Relaxed structures from a DFT study of Bi on Si's site next to interstitial Si in Si (Fd-3m)

They can include metastable forms, forms that only their symmetry keeps from distorting, and reference structures, such as a clean host or a free molecule. Many lattices were held, and may come from another functional. Learned potentials proposed many of the starting structures, and made any amorphous part.

A supercell with the defect (1 Bi and 64 Si atoms, charge -1), relaxed in r2SCAN:
65
Lattice="10.8884 0 0 0 0 10.8885 0 -10.8885 0" pbc="T T T"
Si 3.253 -7.637 0.634
Si 6.167 -10.223 0.672
Si 8.872 -7.475 0.696
Si 6.018 -4.87 0.732
Si 0.668 -4.722 0.672
Si 3.414 -2.015 0.695
Si 0.172 -10.717 1.277
Si 9.443 -1.447 1.718
Si 4.741 -8.875 2
Si 2.013 -6.149 1.999
Si 7.495 -6.131 2.05
Si 4.758 -3.393 2.05
Si 10.134 -8.799 2.185
Si 2.091 -0.753 2.185
Si 10.335 -3.472 2.258
Si 7.417 -0.556 2.258
Si 3.423 -10.206 3.44
Si 0.681 -7.465 3.439
Si 6.089 -7.494 3.373
Si 3.393 -4.798 3.373
Si 8.82 -4.775 3.454
Si 6.114 -2.069 3.454
Si 8.774 -10.098 3.587
Si 0.79 -2.112 3.587
Si 4.763 -6.125 4.736
Si 2.057 -8.831 4.777
Si 7.402 -8.774 4.829
Si 10.205 -6.113 4.775
Si 2.113 -3.486 4.828
Si 7.497 -3.392 4.815
Si 4.776 -0.683 4.773
Si 10.224 -0.664 4.8
Si 0.699 -10.19 6.142
Si 6.125 -10.223 6.133
Si 3.417 -7.471 6.133
Si 8.809 -7.457 6.08
Si 0.665 -4.763 6.135
Si 6.112 -4.778 6.122
Si 3.432 -2.08 6.078
Si 8.862 -2.026 6.155
Si 10.19 -8.763 7.413
Si 7.492 -6.148 7.445
Si 4.74 -3.398 7.444
Si 2.128 -0.699 7.411
Si 4.811 -8.836 7.462
Si 2.052 -6.078 7.463
Si 10.263 -3.348 7.513
Si 7.538 -0.625 7.511
Si 3.478 -10.216 8.769
Si 0.671 -7.411 8.77
Si 8.832 -4.809 8.78
Si 6.076 -2.056 8.778
Si 8.975 -10.126 8.882
Si 6.146 -7.496 8.858
Si 3.393 -4.742 8.858
Si 0.764 -1.913 8.882
Si 0.264 -10.627 9.916
Si 1.953 -8.936 9.981
Si 7.19 -3.696 10.014
Si 7.536 -8.838 10.222
Si 4.666 -6.223 10.209
Si 10.206 -6.098 10.197
Si 2.052 -3.352 10.222
Bi 8.999 -1.884 10.158
Si 4.79 -0.682 10.196

A supercell with the defect (1 Bi and 64 Si atoms, charge -1), relaxed in HSE06:
65
Lattice="10.8884 0 0 0 0 10.8885 0 -10.8885 0" pbc="T T T"
Si 3.25 -7.64 0.633
Si 6.17 -10.226 0.67
Si 8.873 -7.474 0.695
Si 6.014 -4.874 0.733
Si 0.665 -4.72 0.671
Si 3.415 -2.015 0.695
Si 0.169 -10.721 1.281
Si 9.439 -1.451 1.709
Si 4.743 -8.877 1.998
Si 2.012 -6.148 1.998
Si 7.495 -6.131 2.051
Si 4.757 -3.393 2.051
Si 10.134 -8.799 2.184
Si 2.09 -0.754 2.185
Si 10.336 -3.471 2.26
Si 7.418 -0.555 2.26
Si 3.424 -10.206 3.44
Si 0.681 -7.465 3.44
Si 6.09 -7.495 3.373
Si 3.392 -4.798 3.373
Si 8.819 -4.774 3.455
Si 6.115 -2.069 3.455
Si 8.774 -10.097 3.586
Si 0.792 -2.113 3.586
Si 4.763 -6.125 4.736
Si 2.057 -8.831 4.778
Si 7.402 -8.775 4.83
Si 10.205 -6.112 4.775
Si 2.112 -3.486 4.83
Si 7.498 -3.391 4.816
Si 4.777 -0.683 4.773
Si 10.224 -0.664 4.794
Si 0.698 -10.191 6.145
Si 6.127 -10.226 6.136
Si 3.417 -7.471 6.133
Si 8.811 -7.457 6.079
Si 0.662 -4.76 6.137
Si 6.112 -4.778 6.122
Si 3.432 -2.078 6.077
Si 8.864 -2.024 6.156
Si 10.19 -8.762 7.413
Si 7.495 -6.147 7.444
Si 4.741 -3.395 7.442
Si 2.128 -0.699 7.412
Si 4.813 -8.835 7.461
Si 2.053 -6.076 7.462
Si 10.262 -3.342 7.519
Si 7.544 -0.625 7.517
Si 3.479 -10.216 8.767
Si 0.671 -7.41 8.768
Si 8.831 -4.805 8.782
Si 6.08 -2.057 8.779
Si 8.977 -10.125 8.883
Si 6.148 -7.494 8.857
Si 3.395 -4.74 8.857
Si 0.766 -1.911 8.883
Si 0.258 -10.633 9.918
Si 1.951 -8.938 9.976
Si 7.188 -3.698 10.016
Si 7.537 -8.838 10.222
Si 4.664 -6.225 10.208
Si 10.205 -6.096 10.196
Si 2.052 -3.351 10.223
Bi 8.992 -1.89 10.154
Si 4.791 -0.683 10.195

A supercell with the defect (1 Bi and 64 Si atoms, charge -1), relaxed in PBEsol:
65
Lattice="10.8884 0 0 0 0 10.8885 0 -10.8885 0" pbc="T T T"
Si 3.249 -7.642 0.642
Si 6.162 -10.219 0.658
Si 8.874 -7.466 0.686
Si 6.005 -4.883 0.748
Si 0.673 -4.729 0.658
Si 3.422 -2.013 0.686
Si 0.196 -10.694 1.261
Si 9.475 -1.417 1.79
Si 4.745 -8.877 1.998
Si 2.013 -6.147 1.998
Si 7.499 -6.134 2.053
Si 4.753 -3.389 2.053
Si 10.139 -8.784 2.174
Si 10.336 -3.488 2.24
Si 2.106 -0.749 2.176
Si 7.403 -0.556 2.239
Si 3.428 -10.204 3.444
Si 0.683 -7.461 3.444
Si 6.088 -7.496 3.372
Si 3.389 -4.799 3.372
Si 8.818 -4.775 3.456
Si 6.113 -2.071 3.455
Si 8.769 -10.093 3.566
Si 0.795 -2.117 3.568
Si 4.76 -6.126 4.732
Si 2.054 -8.834 4.78
Si 7.396 -8.775 4.83
Si 10.205 -6.112 4.779
Si 2.111 -3.491 4.83
Si 7.497 -3.39 4.816
Si 4.777 -0.683 4.777
Si 10.22 -0.666 4.764
Si 0.688 -10.201 6.136
Si 6.128 -10.232 6.143
Si 3.416 -7.472 6.132
Si 8.808 -7.46 6.081
Si 0.658 -4.762 6.145
Si 6.108 -4.781 6.116
Si 3.429 -2.081 6.08
Si 8.867 -2.021 6.143
Si 10.189 -8.773 7.414
Si 7.491 -6.143 7.444
Si 4.744 -3.399 7.443
Si 2.119 -0.699 7.413
Si 4.81 -8.835 7.463
Si 2.054 -6.081 7.465
Si 10.256 -3.338 7.518
Si 7.549 -0.632 7.517
Si 3.468 -10.214 8.773
Si 0.672 -7.421 8.775
Si 8.83 -4.797 8.781
Si 6.087 -2.057 8.779
Si 8.967 -10.133 8.885
Si 6.146 -7.49 8.858
Si 3.398 -4.744 8.859
Si 0.759 -1.922 8.884
Si 0.259 -10.634 9.883
Si 1.948 -8.94 10.007
Si 7.18 -3.705 10.027
Si 7.535 -8.832 10.219
Si 4.659 -6.231 10.212
Si 10.207 -6.096 10.184
Si 2.057 -3.354 10.22
Bi 9.004 -1.879 10.199
Si 4.791 -0.679 10.183

A supercell with the defect (1 Bi and 64 Si atoms, charge -1), relaxed in RPBE:
65
Lattice="10.8884 0 0 0 0 10.8885 0 -10.8885 0" pbc="T T T"
Si 3.25 -7.641 0.642
Si 6.163 -10.22 0.658
Si 8.874 -7.469 0.686
Si 6.005 -4.883 0.746
Si 0.672 -4.729 0.658
Si 3.42 -2.014 0.686
Si 0.195 -10.695 1.261
Si 9.476 -1.418 1.8
Si 4.746 -8.876 1.998
Si 2.013 -6.146 1.998
Si 7.498 -6.135 2.052
Si 4.752 -3.391 2.052
Si 10.138 -8.785 2.176
Si 10.336 -3.488 2.241
Si 2.104 -0.749 2.177
Si 7.404 -0.558 2.241
Si 3.429 -10.203 3.442
Si 0.684 -7.46 3.442
Si 6.089 -7.496 3.373
Si 3.39 -4.799 3.373
Si 8.817 -4.776 3.454
Si 6.112 -2.071 3.453
Si 8.769 -10.094 3.569
Si 0.795 -2.118 3.569
Si 4.761 -6.127 4.733
Si 2.055 -8.833 4.779
Si 7.399 -8.773 4.831
Si 10.205 -6.11 4.777
Si 2.114 -3.488 4.832
Si 7.497 -3.391 4.813
Si 4.779 -0.682 4.775
Si 10.22 -0.668 4.769
Si 0.69 -10.199 6.134
Si 6.128 -10.229 6.14
Si 3.416 -7.472 6.132
Si 8.811 -7.457 6.082
Si 0.659 -4.76 6.142
Si 6.109 -4.78 6.116
Si 3.433 -2.077 6.08
Si 8.865 -2.022 6.143
Si 10.191 -8.772 7.413
Si 7.491 -6.143 7.445
Si 4.744 -3.399 7.443
Si 2.119 -0.698 7.412
Si 4.809 -8.835 7.463
Si 2.053 -6.08 7.464
Si 10.255 -3.34 7.517
Si 7.546 -0.632 7.515
Si 3.468 -10.214 8.774
Si 0.673 -7.42 8.775
Si 8.829 -4.799 8.784
Si 6.086 -2.058 8.781
Si 8.967 -10.132 8.881
Si 6.145 -7.491 8.858
Si 3.398 -4.744 8.858
Si 0.759 -1.921 8.881
Si 0.259 -10.633 9.885
Si 1.949 -8.94 10.007
Si 7.177 -3.708 10.026
Si 7.535 -8.834 10.218
Si 4.659 -6.23 10.212
Si 10.206 -6.097 10.186
Si 2.056 -3.353 10.218
Bi 9.001 -1.88 10.205
Si 4.79 -0.681 10.185
